Relaxed structures: C2/m NbTe2(20-1) on Fm-3m Cu(111)

3 cells of NbTe2(20-1) on 21 of Cu(111), with [1-32] along [4-51]; the film is strained by +4.8% and +2.9% in the plane and −2.8% along its normal. The learned potential PET-MAD placed the film on the substrate, for up to three pairs of terminations. DFT then relaxed up to 6 Å on each side of the interface, with the rest of the substrate held and the rest of the film rigid, and the same atoms of each slab alone.

The interface (126 Cu, 18 Nb and 36 Te atoms), relaxed in r2SCAN+rVV10:
180
Lattice="-3.7859 10.929 0 -7.5718 -8.7432 0 0 0 35.84" pbc="T T F"
Cu -7.571 -5.834 6.531
Cu -8.833 -3.648 6.531
Cu -6.309 -3.648 6.531
Cu -3.785 -3.648 6.531
Cu -7.571 -1.462 6.531
Cu -5.047 -1.462 6.531
Cu -2.523 -1.462 6.531
Cu -8.833 0.724 6.531
Cu -6.309 0.724 6.531
Cu -3.785 0.724 6.531
Cu -1.261 0.724 6.531
Cu -10.095 2.91 6.531
Cu -7.571 2.91 6.531
Cu -5.047 2.91 6.531
Cu -2.523 2.909 6.531
Cu -8.833 5.095 6.531
Cu -6.309 5.095 6.531
Cu -3.785 5.095 6.531
Cu -5.047 7.281 6.531
Cu -2.523 7.281 6.531
Cu -3.785 9.467 6.531
Cu -7.572 -7.291 8.559
Cu -6.31 -5.106 8.559
Cu -7.572 -2.92 8.559
Cu -5.048 -2.92 8.559
Cu -8.834 -0.734 8.559
Cu -6.31 -0.734 8.559
Cu -3.786 -0.734 8.559
Cu -1.262 -0.734 8.559
Cu -10.096 1.452 8.559
Cu -7.572 1.452 8.559
Cu -5.048 1.452 8.559
Cu -2.524 1.452 8.559
Cu -8.834 3.638 8.559
Cu -6.31 3.638 8.559
Cu -3.786 3.638 8.559
Cu -1.262 3.638 8.559
Cu -7.572 5.824 8.559
Cu -5.048 5.824 8.559
Cu -2.524 5.824 8.559
Cu -6.31 8.009 8.559
Cu -3.786 8.009 8.559
Cu -6.305 -6.555 10.591
Cu -7.567 -4.369 10.591
Cu -5.043 -4.369 10.591
Cu -8.829 -2.184 10.591
Cu -6.305 -2.184 10.591
Cu -3.781 -2.184 10.591
Cu -10.091 0.002 10.591
Cu -7.567 0.002 10.591
Cu -5.043 0.002 10.591
Cu -2.519 0.002 10.591
Cu -11.353 2.188 10.591
Cu -8.829 2.188 10.591
Cu -6.305 2.188 10.591
Cu -3.781 2.188 10.591
Cu -1.257 2.188 10.591
Cu -7.567 4.374 10.591
Cu -5.043 4.374 10.591
Cu -2.519 4.374 10.591
Cu -6.305 6.559 10.591
Cu -3.781 6.56 10.591
Cu -5.043 8.745 10.591
Cu -7.578 -5.819 12.62
Cu -5.043 -5.82 12.638
Cu -8.847 -3.626 12.632
Cu -6.315 -3.625 12.631
Cu -5.055 -1.445 12.638
Cu -6.329 0.744 12.63
Cu -3.797 0.735 12.623
Cu -1.263 0.736 12.646
Cu -5.058 2.933 12.632
Cu -2.536 2.931 12.621
Cu -3.792 5.121 12.643
Cu -2.533 7.309 12.647
Cu -3.787 -3.625 12.654
Cu -2.532 -1.452 12.652
Cu -7.585 -1.437 12.652
Cu -8.84 0.75 12.657
Cu -10.089 2.92 12.652
Cu -7.577 2.926 12.657
Cu -6.306 5.121 12.665
Cu -5.053 7.307 12.66
Cu -3.784 9.487 12.659
Cu -6.306 -5.087 14.633
Cu -5.065 1.47 14.637
Cu -7.556 -7.272 14.672
Cu -7.581 -2.894 14.67
Cu -5.057 -2.884 14.699
Cu -2.52 -2.902 14.742
Cu -8.851 -0.689 14.717
Cu -6.317 -0.696 14.687
Cu -3.794 -0.707 14.688
Cu -1.257 -0.729 14.7
Cu -7.58 1.477 14.728
Cu -2.537 1.475 14.65
Cu -8.818 3.66 14.724
Cu -6.304 3.663 14.705
Cu -3.807 3.672 14.677
Cu -1.269 3.651 14.652
Cu -7.566 5.851 14.707
Cu -5.032 5.863 14.734
Cu -2.529 5.871 14.686
Cu -3.782 8.043 14.723
Cu -10.086 1.473 14.756
Cu -3.797 2.22 16.646
Cu -2.528 4.407 16.647
Cu -7.57 -8.715 16.73
Cu -6.293 -6.525 16.702
Cu -7.571 -4.351 16.65
Cu -5.049 -4.335 16.683
Cu -8.835 -2.151 16.71
Cu -3.778 -2.15 16.741
Cu -6.326 -2.146 16.709
Cu -7.585 0.027 16.749
Cu -5.04 0.032 16.713
Cu -2.51 0.021 16.683
Cu -6.313 2.212 16.719
Cu -1.264 2.204 16.654
Cu -8.826 2.222 16.826
Cu -7.553 4.407 16.765
Cu -5.061 4.418 16.777
Cu -6.306 6.572 16.79
Cu -3.772 6.607 16.803
Cu -5.029 8.754 16.802
Cu -10.117 0.026 16.852
Te -6.349 -4.897 18.96
Te -1.24 1.024 19.028
Te -4.883 1.642 18.965
Te -7.328 -1.328 19.112
Te -2.424 4.496 19.131
Te -3.718 -1.977 19.277
Te -6.272 5.227 19.282
Te -8.762 2.426 19.423
Te -3.64 8.216 19.377
Nb -6.981 -6.741 20.901
Nb -4.642 -4.134 20.92
Nb -1.812 -0.823 20.942
Nb -5.359 -0.221 20.932
Nb -2.973 2.344 20.942
Nb -7.941 -3.711 20.965
Nb -8.675 0.071 20.964
Nb -6.321 2.777 20.965
Nb -3.979 5.63 20.977
Te -5.905 7.492 22.216
Te -10.776 1.662 22.324
Te -8.324 4.478 22.366
Te -9.605 -2.007 22.642
Te -5.954 -2.606 22.667
Te -8.489 -5.612 22.849
Te -3.362 0.278 22.855
Te -6.975 0.926 22.92
Te -4.535 3.766 22.873
Te -6.261 -4.923 25.637
Te -3.737 -2.009 25.637
Te -1.214 0.905 25.637
Te -8.956 2.509 25.567
Te -6.432 5.424 25.567
Te -3.908 8.338 25.567
Te -7.633 -1.183 26.111
Te -5.109 1.732 26.111
Te -2.585 4.646 26.111
Nb -9.669 0.575 27.406
Nb -7.145 3.489 27.406
Nb -4.621 6.403 27.406
Nb -6.785 -7.021 27.492
Nb -4.261 -4.107 27.492
Nb -7.697 -3.682 27.522
Nb -1.737 -1.192 27.492
Nb -5.173 -0.768 27.522
Nb -2.649 2.147 27.522
Te -9.729 -1.923 28.815
Te -7.205 0.991 28.815
Te -4.681 3.906 28.815
Te -8.429 -5.596 29.382
Te -5.905 -2.682 29.382
Te -3.381 0.233 29.382
Te -11.066 1.787 29.352
Te -8.542 4.701 29.352
Te -6.018 7.616 29.352

The strained slab of C2/m NbTe2(20-1) alone (18 Nb and 36 Te atoms), relaxed in r2SCAN+rVV10:
54
Lattice="-3.7859 10.929 0 -7.5718 -8.7432 0 0 0 24" pbc="T T F"
Te -6.192 -4.848 6.806
Te -3.665 -1.936 6.81
Te -1.143 0.98 6.806
Te -7.309 -1.337 6.881
Te -4.788 1.572 6.881
Te -2.265 4.49 6.885
Te -8.673 2.382 7.414
Te -6.15 5.297 7.414
Te -3.626 8.211 7.41
Nb -6.92 -6.765 8.674
Nb -4.397 -3.853 8.677
Nb -1.866 -0.934 8.678
Nb -7.803 -3.447 8.752
Nb -5.283 -0.543 8.755
Nb -8.733 -0.117 8.81
Nb -2.769 2.364 8.753
Nb -6.2 2.804 8.81
Nb -3.68 5.718 8.809
Te -10.777 1.661 10.096
Te -8.252 4.574 10.095
Te -5.729 7.489 10.097
Te -8.341 -5.543 10.588
Te -5.817 -2.626 10.595
Te -3.294 0.285 10.595
Te -9.438 -2.051 10.656
Te -6.915 0.866 10.653
Te -4.388 3.779 10.656
Te -8.851 2.502 13.343
Te -6.327 5.416 13.343
Te -3.803 8.33 13.343
Te -6.156 -4.931 13.413
Te -3.632 -2.017 13.413
Te -1.108 0.898 13.413
Te -7.528 -1.191 13.887
Te -5.004 1.724 13.887
Te -2.48 4.638 13.887
Nb -9.564 0.567 15.181
Nb -7.04 3.481 15.181
Nb -4.516 6.396 15.181
Nb -6.68 -7.029 15.268
Nb -4.156 -4.114 15.268
Nb -7.592 -3.69 15.298
Nb -1.632 -1.2 15.268
Nb -5.068 -0.775 15.298
Nb -2.544 2.139 15.298
Te -9.624 -1.931 16.591
Te -7.1 0.983 16.591
Te -4.576 3.898 16.591
Te -10.96 1.779 17.128
Te -8.437 4.694 17.128
Te -5.913 7.608 17.128
Te -8.324 -5.604 17.158
Te -5.8 -2.69 17.158
Te -3.276 0.225 17.158
